Relaxed structures: amorphous Al51Si49 oxynitride with 33% N

A learned potential made each cell by melting and quenching, and set its density. DFT then relaxed only the atoms.

A cell of the glass (Al16N16O32Si16), relaxed in r2SCAN:
80
Lattice="9.861 0 0 0 9.861 0 0 0 9.861" pbc="T T T"
O 0.87 4.004 0.013
Al 3.413 0.578 0.127
O 9.003 0.059 0.191
Al 7.851 1.469 0.233
Al 5.907 7.275 0.312
Si 2.038 3.065 0.632
O 2.137 9.128 0.633
N 8.083 3.339 0.744
Si 2.824 7.534 0.799
Al 0.61 0.075 1.162
Si 6.651 4.41 1.2
O 7.392 7.657 1.183
O 6.62 0.86 1.309
N 4.429 7.751 1.344
O 1.403 1.715 1.467
O 3.989 1.111 1.816
O 1.883 6.689 1.794
N 5.579 3.285 2.031
N 2.778 3.739 2.093
Si 5.545 1.563 2.206
N 7.369 5.285 2.48
Si 7.48 6.966 2.649
Al 8.6 3.915 2.669
O 0.146 9.613 2.746
Al 1.738 5.259 2.781
Al 2.672 1.919 2.897
Si 4.321 4.097 2.88
O 0.284 4.438 2.945
Si 4.605 7.398 2.984
N 4.409 5.679 3.417
O 8.157 2.449 3.492
O 8.842 7.343 3.462
N 6.193 7.814 3.555
O 5.604 0.886 3.82
Si 9.329 8.82 3.932
O 2.371 0.748 4.099
O 4.078 2.982 4.134
N 3.461 8.033 4.081
Si 6.321 9.205 4.533
N 7.977 9.718 4.542
O 1.987 5.653 4.569
Si 2.37 9.128 4.724
Si 8.182 1.544 4.781
Al 3.579 6.372 4.932
N 0.738 8.434 5.046
Al 5.143 2.048 5.207
Al 0.735 6.526 5.383
O 9.468 1.741 5.713
O 6.884 2.088 5.764
O 9.146 5.856 5.913
N 5.584 9.186 6.057
O 2.653 9.31 6.363
O 4.146 6.715 6.587
O 4.215 1.889 6.745
O 1.716 2.498 6.911
Al 4.186 0.048 7.037
N 6.771 6.135 7.049
O 1.489 6.88 6.999
Al 5.709 7.581 7.03
Al 0.915 8.613 6.971
Si 0.317 1.766 7.187
Si 8.454 6.33 7.275
Al 7.356 2.249 7.517
O 3.277 4.413 7.571
O 0.508 0.256 7.711
Si 3.088 2.838 7.695
Al 2.912 6.1 7.727
O 8.938 7.931 7.677
O 6.331 3.521 8.007
N 9.088 2.587 8.193
Si 6.727 5.046 8.37
O 7.2 0.798 8.492
N 8.51 5.263 8.619
O 6.348 8.129 8.686
O 4.153 9.649 8.701
Al 7.931 9.015 8.784
O 2.939 6.85 9.233
N 2.99 2.288 9.316
Si 9.185 3.885 9.301
N 5.967 5.412 9.856

A cell of the glass (Al16N16O32Si16), relaxed in r2SCAN:
80
Lattice="9.861 0 0 0 9.861 0 0 0 9.861" pbc="T T T"
O 4.891 1.06 0.115
N 0.91 1.225 0.3
Al 3.102 7.542 0.332
O 8.206 0.336 0.417
O 8.016 4.807 0.404
O 3.892 5.992 0.439
N 8.326 7.468 0.425
Si 9.17 1.705 0.558
Al 6.87 3.502 0.7
N 5.366 8.469 1.165
Si 4.514 0.053 1.319
O 2.883 9.313 1.253
Si 8.144 6.103 1.399
Si 8.609 8.824 1.369
Si 1.449 0.258 1.613
O 0.3 9.008 1.817
O 9.105 2.541 1.914
O 6.742 6.332 2.222
O 6.474 3.033 2.41
O 9.331 5.769 2.441
Si 6.279 7.891 2.517
O 4.615 0.807 2.713
N 7.697 8.863 2.814
O 1.539 1.129 2.957
Al 4.978 2.405 3.241
Al 0.296 2.283 3.323
O 3.638 3.403 3.501
O 5.332 7.95 3.784
N 0.912 3.913 3.859
Si 9.59 5.159 3.936
Al 7.481 2.967 3.956
O 8.665 1.634 4.183
Al 8.244 9.735 4.37
Si 2.504 4.014 4.45
O 2.438 8.141 4.502
N 8.102 4.582 4.584
Al 4.094 8.608 4.738
O 6.018 2.212 4.769
O 0.353 6.376 4.812
N 2.949 5.528 5.125
Si 1.821 6.856 5.284
O 9.524 9.197 5.413
O 6.806 9.674 5.542
N 4.204 0.372 5.694
O 5.694 5.104 5.731
O 2.479 3.019 5.833
Si 5.739 1.063 5.978
Si 7.315 5.152 6.015
Si 4.3 5.83 6.223
N 4.572 7.569 6.3
Al 2.917 1.378 6.408
O 7.543 6.758 6.495
Al 6.358 8.114 6.475
N 1.836 7.222 6.949
Si 0.077 9.583 6.905
N 1.698 0.235 7.215
Al 3.14 8.51 7.248
O 7.792 4.243 7.251
O 9 0.884 7.549
Al 2.536 3.831 7.511
N 6.001 1.562 7.587
N 3.814 5.098 7.707
O 9.574 8.3 7.944
N 3.262 2.212 8.124
O 0.853 3.396 8.187
Si 0.81 7.062 8.245
N 6.855 8.72 8.154
Al 7.452 0.605 8.334
O 9.494 5.909 8.317
Al 8.051 7.25 8.4
Al 1.52 1.638 8.543
Al 9.001 4.152 8.487
Si 4.858 2.189 8.749
O 3.893 8.402 8.835
O 6.014 6.309 8.879
Si 4.767 5.224 9.145
Al 5.609 8.011 9.263
O 8.214 2.588 9.395
N 5.355 3.643 9.55
O 1.496 7.279 9.661

A cell of the glass (Al16N16O32Si16), relaxed in r2SCAN:
80
Lattice="9.861 0 0 0 9.861 0 0 0 9.861" pbc="T T T"
Al 8.649 1.058 0.182
O 1.901 6.038 0.209
N 6.281 6.121 0.179
Al 3.696 2.391 0.445
O 9.007 5.421 0.696
Al 6.271 0.224 0.774
N 5.076 8.631 0.81
O 8.82 2.668 0.954
O 4.772 1.172 1.348
O 2.323 2.827 1.319
N 2.41 9.58 1.333
N 7.868 0.042 1.703
Si 8.708 4.114 1.652
Al 0.915 6.03 1.685
Si 4.031 9.547 1.82
Si 6.252 5.788 1.961
O 0.07 7.664 2.053
N 7.118 4.31 2.39
Al 8.36 8.288 2.537
Al 1.255 2.82 2.608
Al 1.593 8.466 2.612
O 4.857 5.901 2.715
N 0.198 4.433 2.752
O 2.272 6.799 2.771
O 7.169 6.947 2.898
O 0.353 1.356 3.025
Al 8.528 0.941 3.17
O 4.239 9.218 3.398
Al 3.559 6.323 3.915
Si 6.981 3.593 3.999
O 8.715 9.173 4.088
O 1.791 9.309 4.139
O 2.166 2.504 4.184
N 7.788 2.158 4.277
O 5.475 3.521 4.612
Al 9.644 4.956 4.569
Al 1.263 1.01 4.662
O 3.188 4.753 4.702
Al 6.769 6.455 4.734
O 0.352 6.548 4.872
Al 3.436 9.201 5.043
N 7.74 4.827 5.061
Si 2.231 3.612 5.396
N 5.084 6.095 5.477
N 2.858 7.424 5.552
O 0.746 4.058 5.697
Si 4.645 4.352 5.748
O 7.559 7.543 5.714
Si 8.526 8.799 5.746
O 0.06 1.427 5.786
Si 8.346 1.695 5.89
O 2.806 0.734 6.073
Si 1.204 7.186 6.084
O 4.844 8.769 6.229
N 7.699 0.24 6.428
Si 4.315 7.262 6.509
N 3.436 3.278 6.584
N 0.138 8.47 6.607
Si 7.488 4.39 6.771
O 7.983 2.883 6.941
Si 3.587 1.639 7.219
O 5.823 4.386 7.158
O 1.517 6.228 7.418
O 5.096 1.265 7.452
Al 6.344 0.053 7.605
O 8.103 5.373 7.825
N 4.144 6.668 8.321
O 6.298 8.271 8.335
Si 0.194 8.73 8.325
Si 2.319 6.8 8.733
N 1.918 8.453 8.678
Al 5.169 4.969 8.799
O 2.939 1.31 8.862
O 8.999 7.766 9.078
N 0.257 0.378 9.206
O 7.066 0.827 9.194
Al 8.16 6.29 9.259
Si 5.381 7.566 9.427
Si 1.908 0.059 9.582
O 4.6 3.643 9.621

A cell of the glass (Al17N15O33Si15), relaxed in r2SCAN:
80
Lattice="9.8325 0 0 0 9.8325 0 0 0 9.8325" pbc="T T T"
O 7.732 2.196 0.149
Al 5.614 6.24 0.416
N 3.032 1.085 0.523
O 5.91 4.492 0.701
Al 8.795 6.323 0.898
N 7.09 7.332 0.99
N 2.638 4.498 1.08
O 5.64 9.647 1.174
N 9.099 4.54 1.254
Al 2.23 9.231 1.343
Si 4.417 0.77 1.546
Si 8.371 3.012 1.511
Al 2.856 2.771 1.713
O 8.172 9.572 1.837
O 4.738 2.326 1.87
O 4.694 6.537 1.94
Si 6.79 8.742 1.951
O 9.493 1.965 2.159
O 2.24 7.466 2.269
Al 5.595 3.887 2.383
Al 3.094 5.804 2.392
O 9.65 6.84 2.398
N 7.221 3.122 2.732
O 3.544 9.76 2.67
Al 0.111 5.04 2.782
N 0.883 9.507 2.776
Si 9.153 0.526 2.872
Si 0.898 7.8 3.186
O 4.041 4.299 3.258
N 2.314 2.342 3.509
O 1.715 5.014 3.452
N 6.324 8.386 3.531
Al 5.434 6.78 3.558
O 6.333 5.26 3.694
Al 2.31 0.571 3.847
Si 2.715 3.833 4.148
Si 7.473 4.089 4.108
O 8.853 5.081 4.16
N 8.412 0.386 4.395
O 3.866 6.618 4.381
N 0.723 7.363 4.825
Si 7.25 9.008 4.827
O 2.411 9.463 5.292
Al 8.993 6.446 5.396
N 7.386 3.24 5.49
O 7.789 7.695 5.577
N 2.902 4.384 5.748
Al 7.768 1.504 5.769
Si 3.716 5.906 5.834
Si 1.668 8.212 5.942
O 6.446 0.132 5.985
O 0.367 3.746 6.507
O 5.15 5.837 6.504
O 8.367 5.547 6.743
O 2.804 7.123 6.707
Al 8.466 3.647 6.97
Si 1.862 3.704 7
Al 6.688 5.621 7.263
O 0.817 8.611 7.255
N 8.461 1.804 7.421
O 2.4 2.245 7.472
Al 5.843 0.044 7.718
O 6.975 4.11 8.089
O 4.374 9.018 8.051
O 2.043 4.822 8.21
O 5.361 1.601 8.44
Al 3.357 7.715 8.386
O 6.496 6.805 8.561
Al 3.583 1.824 8.654
N 7.327 9.453 8.702
Si 8.388 0.98 8.825
Si 0.466 8.606 8.836
O 4.184 3.557 8.954
Al 6.034 3.17 9.172
O 3.975 6.259 9.246
Si 7.576 7.895 9.195
O 9.826 0.262 9.333
N 9.213 7.396 9.28
Si 3.156 4.767 9.375
O 1.996 8.349 9.522

A cell of the glass (Al16N16O32Si16), relaxed in r2SCAN:
80
Lattice="9.861 0 0 0 9.861 0 0 0 9.861" pbc="T T T"
Si 9.065 4.887 0.2
Al 3.036 0.558 0.442
O 1.177 7.396 0.643
Al 0.3 2.454 0.735
O 5.51 3.171 0.72
Al 7.109 9.073 0.777
O 8.58 3.551 1.005
O 1.949 1.696 1.211
N 8.648 6.214 1.185
Si 4.675 7.003 1.452
O 6.116 7.851 1.545
O 8.859 8.873 1.489
N 5.404 5.479 1.597
Si 9.752 7.413 1.654
O 3.938 9.635 1.694
Al 7.063 6.083 2.289
O 6.981 0.398 2.497
N 9.679 1.861 2.544
Al 5.607 3.801 2.501
Al 8.738 0.326 2.801
Al 8.804 3.509 2.806
N 3.745 7.269 2.892
Al 1.596 1.524 3.106
Si 3.584 8.979 3.13
N 4.982 2.177 3.347
N 7.285 4.371 3.339
O 0.253 4.564 3.261
N 0.443 7.311 3.277
N 2.073 9.584 3.628
O 4.187 4.492 3.748
Si 6.033 0.929 3.752
O 7.037 6.864 3.967
Si 3.691 6.044 4.15
O 5.082 9.332 4.125
Si 0.654 5.817 4.157
Si 0.798 8.659 4.348
N 2.3 2.514 4.525
Si 3.933 2.947 4.479
N 9.203 9.549 4.467
O 2.196 5.775 4.66
Al 7.781 5.432 4.87
N 7.113 1.413 5.031
Al 5.873 7.786 4.979
O 4.624 6.633 5.3
Si 8.644 0.793 5.638
N 9.526 5.91 5.578
O 9.801 1.936 5.874
O 4.671 2.928 5.923
O 1.195 8.085 5.858
Si 1.571 2.278 6.105
Al 6.376 2.742 6.107
O 7.123 4.435 6.214
O 6.863 7.857 6.405
Si 0.395 6.951 6.737
O 2.332 1.019 6.802
O 1.591 3.6 7.035
N 8.202 0.252 7.261
O 4.426 8.549 7.391
Si 7.788 8.481 7.556
Al 3.385 0.017 7.704
O 9.165 7.629 7.723
Si 7.047 4.532 7.893
N 6.854 2.69 8.011
O 1.623 6.502 8.025
Al 5.27 7.312 8.335
Al 1.909 4.511 8.447
N 5.835 5.521 8.419
Si 8.071 1.429 8.505
O 8.497 4.886 8.534
O 6.886 8.263 8.933
O 4.189 1.061 9.027
O 2.318 9.183 9.072
O 9.491 1.731 9.15
O 3.36 4.236 9.236
Si 2.296 7.53 9.345
Al 5.665 1.963 9.375
O 7.044 0.812 9.722
O 0.749 4.295 9.834
Al 4.868 4.759 9.803
N 3.907 7.119 9.771

A cell of the glass (Al16N16O32Si16), relaxed in r2SCAN:
80
Lattice="9.861 0 0 0 9.861 0 0 0 9.861" pbc="T T T"
O 3.489 1.569 0.246
O 2.837 5.753 0.248
Si 9.174 2.45 0.285
O 1.355 8.514 0.4
O 6.614 9.843 0.373
N 4.454 7.964 0.595
O 7.73 3.078 0.734
Si 7.182 4.567 0.849
O 5.588 4.765 1.156
Al 4.257 6.098 1.169
Al 2.734 8.734 1.43
Si 5.828 8.797 1.374
O 9.834 1.615 1.464
O 6.827 7.528 1.494
Al 8.42 7.04 1.575
Si 3.468 1.779 1.83
O 8.329 5.267 1.833
O 2.624 3.126 2.32
N 2.564 0.464 2.523
N 4.972 2.219 2.528
Al 4.998 4.035 2.752
O 3.916 5.481 2.804
N 5.181 9.35 2.814
Al 0.769 0.969 2.888
O 2.746 7.812 2.945
O 8.98 7.139 3.217
Si 5.74 0.981 3.389
N 1.185 5.045 3.529
Al 9.241 5.294 3.484
Si 1.949 3.58 3.725
O 6.289 4.5 3.713
Al 2.561 6.246 3.7
O 0.015 9.509 3.727
O 7.303 1.06 3.777
Al 3.502 9.304 3.924
O 0.795 2.432 4.057
Si 9.402 8.181 4.466
O 4.87 0.833 4.862
O 2.997 3.52 5.037
N 8.608 4.521 5.042
Al 6.77 4.111 5.261
Al 7.831 0.794 5.427
O 3.095 6.4 5.401
N 0.445 7.15 5.38
O 8.052 8.696 5.382
Al 9.65 3.012 5.499
O 2.76 9.038 5.478
O 5.837 7.43 5.672
O 6.654 2.471 5.861
N 9.299 1.413 6.196
O 5.1 4.613 6.206
Al 9.602 5.671 6.246
Al 4.631 6.337 6.22
Al 1.988 7.657 6.177
Si 5.47 1.398 6.304
Si 3.738 3.638 6.547
Si 6.793 8.394 6.494
N 6.613 0.215 6.869
O 0.408 4.046 6.87
N 4.276 2.159 7.174
O 8.334 6.348 7.206
Si 0.012 0.916 7.681
N 2.736 4.316 7.828
N 1.509 1.688 8.023
N 4.218 6.685 7.957
N 1.485 6.992 7.958
Si 1.293 3.386 8.144
N 9.436 9.192 8.174
O 4.08 9.448 8.237
N 6.639 7.984 8.268
Al 3.308 1.178 8.42
Si 2.776 5.94 8.51
Si 7.754 6.704 8.623
Si 4.762 8.081 8.716
Al 7.544 9.82 8.725
O 8.662 1.533 8.852
Si 0.54 8.031 8.952
O 7.241 5.36 9.306
O 0.316 3.594 9.471
O 9.017 7.173 9.71
